Relaxed surfaces of WGeSi (P4/nmm)

Miller indices refer to the conventional cell with roughly a = 3.4 Å, c = 7.7 Å. A slab's termination, or an adsorbate's site, needn't be the most stable one. Unless it was free, the lattice is the bulk crystal's, which may come from another functional.

A (001) slab with H added as an adsorbate (Ge16HSi16W16), relaxed in r2SCAN with the first 24 atoms held:
49
Lattice="6.8528 0 0 0 6.8528 0 0 0 28.4713" pbc="T T F"
Ge 2.57 2.57 6.231
Ge 5.996 2.57 6.231
Ge 2.57 5.996 6.231
Ge 5.996 5.996 6.231
W 0.857 0.857 7.29
W 4.283 0.857 7.29
W 0.857 4.283 7.29
W 4.283 4.283 7.29
Si 2.57 0.857 9.155
Si 5.996 0.857 9.155
Si 0.857 2.57 9.155
Si 4.283 2.57 9.155
Si 2.57 4.283 9.155
Si 5.996 4.283 9.155
Si 0.857 5.996 9.155
Si 4.283 5.996 9.155
W 2.57 2.57 11.039
W 5.996 2.57 11.039
W 2.57 5.996 11.039
W 5.996 5.996 11.039
Ge 0.857 0.857 12.185
Ge 4.283 0.857 12.185
Ge 0.857 4.283 12.185
Ge 4.283 4.283 12.185
Ge 2.569 2.569 13.784
Ge 5.997 2.569 13.784
Ge 2.569 5.997 13.784
Ge 5.997 5.997 13.784
W 0.857 0.857 14.931
W 4.283 0.857 14.929
W 0.857 4.283 14.929
W 4.283 4.283 14.933
Si 2.572 0.857 16.814
Si 5.994 0.857 16.814
Si 0.857 2.572 16.814
Si 4.283 2.568 16.811
Si 2.568 4.283 16.811
Si 5.998 4.283 16.811
Si 0.857 5.994 16.814
Si 4.283 5.998 16.811
W 2.581 2.581 18.678
W 5.985 2.581 18.678
W 2.581 5.985 18.678
W 5.985 5.985 18.678
Ge 4.283 0.857 19.679
Ge 0.857 4.283 19.679
Ge 0.857 0.857 19.816
Ge 4.283 4.283 19.897
H 0.857 0.857 21.355

A (001) slab with H added as an adsorbate (Ge16HSi16W16), relaxed in r2SCAN with the first 24 atoms held:
49
Lattice="6.8528 0 0 0 6.8528 0 0 0 28.4713" pbc="T T F"
Ge 2.57 2.57 6.231
Ge 5.996 2.57 6.231
Ge 2.57 5.996 6.231
Ge 5.996 5.996 6.231
W 0.857 0.857 7.29
W 4.283 0.857 7.29
W 0.857 4.283 7.29
W 4.283 4.283 7.29
Si 2.57 0.857 9.155
Si 5.996 0.857 9.155
Si 0.857 2.57 9.155
Si 4.283 2.57 9.155
Si 2.57 4.283 9.155
Si 5.996 4.283 9.155
Si 0.857 5.996 9.155
Si 4.283 5.996 9.155
W 2.57 2.57 11.039
W 5.996 2.57 11.039
W 2.57 5.996 11.039
W 5.996 5.996 11.039
Ge 0.857 0.857 12.185
Ge 4.283 0.857 12.185
Ge 0.857 4.283 12.185
Ge 4.283 4.283 12.185
Ge 2.57 2.57 13.785
Ge 5.996 2.57 13.782
Ge 2.57 5.996 13.782
Ge 5.996 5.996 13.787
W 0.858 0.858 14.931
W 4.282 0.858 14.931
W 0.858 4.282 14.931
W 4.282 4.282 14.931
Si 2.57 0.854 16.809
Si 5.996 0.855 16.814
Si 0.854 2.57 16.809
Si 4.285 2.57 16.809
Si 2.57 4.285 16.809
Si 5.996 4.284 16.814
Si 0.855 5.996 16.814
Si 4.284 5.996 16.814
W 2.57 2.57 18.709
W 5.996 2.57 18.71
W 2.57 5.996 18.71
W 5.996 5.996 18.651
Ge 0.849 0.849 19.731
Ge 4.291 0.849 19.731
Ge 0.849 4.291 19.731
Ge 4.291 4.291 19.731
H 2.57 2.57 20.462

A (001) slab with Cl added as an adsorbate (ClGe16Si16W16), relaxed in r2SCAN with the first 24 atoms held:
49
Lattice="6.8528 0 0 0 6.8528 0 0 0 28.4713" pbc="T T F"
Ge 2.57 2.57 6.231
Ge 5.996 2.57 6.231
Ge 2.57 5.996 6.231
Ge 5.996 5.996 6.231
W 0.857 0.857 7.29
W 4.283 0.857 7.29
W 0.857 4.283 7.29
W 4.283 4.283 7.29
Si 2.57 0.857 9.155
Si 5.996 0.857 9.155
Si 0.857 2.57 9.155
Si 4.283 2.57 9.155
Si 2.57 4.283 9.155
Si 5.996 4.283 9.155
Si 0.857 5.996 9.155
Si 4.283 5.996 9.155
W 2.57 2.57 11.039
W 5.996 2.57 11.039
W 2.57 5.996 11.039
W 5.996 5.996 11.039
Ge 0.857 0.857 12.185
Ge 4.283 0.857 12.185
Ge 0.857 4.283 12.185
Ge 4.283 4.283 12.185
Ge 2.569 2.569 13.785
Ge 5.997 2.569 13.785
Ge 2.569 5.997 13.785
Ge 5.997 5.997 13.785
W 0.857 0.857 14.932
W 4.283 0.857 14.929
W 0.857 4.283 14.929
W 4.283 4.283 14.931
Si 2.572 0.857 16.817
Si 5.994 0.857 16.817
Si 0.857 2.572 16.817
Si 4.283 2.569 16.81
Si 2.569 4.283 16.81
Si 5.997 4.283 16.81
Si 0.857 5.994 16.817
Si 4.283 5.997 16.81
W 2.585 2.585 18.676
W 5.981 2.585 18.676
W 2.585 5.981 18.676
W 5.981 5.981 18.676
Ge 4.283 0.857 19.696
Ge 0.857 4.283 19.696
Ge 0.857 0.857 19.767
Ge 4.283 4.283 19.91
Cl 0.857 0.857 21.962

A (001) slab with Cl added as an adsorbate (ClGe16Si16W16), relaxed in r2SCAN with the first 24 atoms held:
49
Lattice="6.8528 0 0 0 6.8528 0 0 0 28.4713" pbc="T T F"
Ge 2.57 2.57 6.231
Ge 5.996 2.57 6.231
Ge 2.57 5.996 6.231
Ge 5.996 5.996 6.231
W 0.857 0.857 7.29
W 4.283 0.857 7.29
W 0.857 4.283 7.29
W 4.283 4.283 7.29
Si 2.57 0.857 9.155
Si 5.996 0.857 9.155
Si 0.857 2.57 9.155
Si 4.283 2.57 9.155
Si 2.57 4.283 9.155
Si 5.996 4.283 9.155
Si 0.857 5.996 9.155
Si 4.283 5.996 9.155
W 2.57 2.57 11.039
W 5.996 2.57 11.039
W 2.57 5.996 11.039
W 5.996 5.996 11.039
Ge 0.857 0.857 12.185
Ge 4.283 0.857 12.185
Ge 0.857 4.283 12.185
Ge 4.283 4.283 12.185
Ge 2.57 2.57 13.782
Ge 5.996 2.57 13.784
Ge 2.57 5.996 13.784
Ge 5.996 5.996 13.788
W 0.859 0.859 14.929
W 4.28 0.859 14.929
W 0.859 4.28 14.929
W 4.28 4.28 14.929
Si 2.57 0.861 16.814
Si 5.996 0.858 16.814
Si 0.861 2.57 16.814
Si 4.278 2.57 16.814
Si 2.57 4.278 16.814
Si 5.996 4.282 16.814
Si 0.858 5.996 16.814
Si 4.282 5.996 16.814
W 5.996 5.996 18.64
W 2.57 2.57 18.699
W 5.996 2.57 18.7
W 2.57 5.996 18.7
Ge 0.836 0.836 19.743
Ge 4.304 0.836 19.743
Ge 0.836 4.304 19.743
Ge 4.304 4.304 19.743
Cl 2.57 2.57 21.31
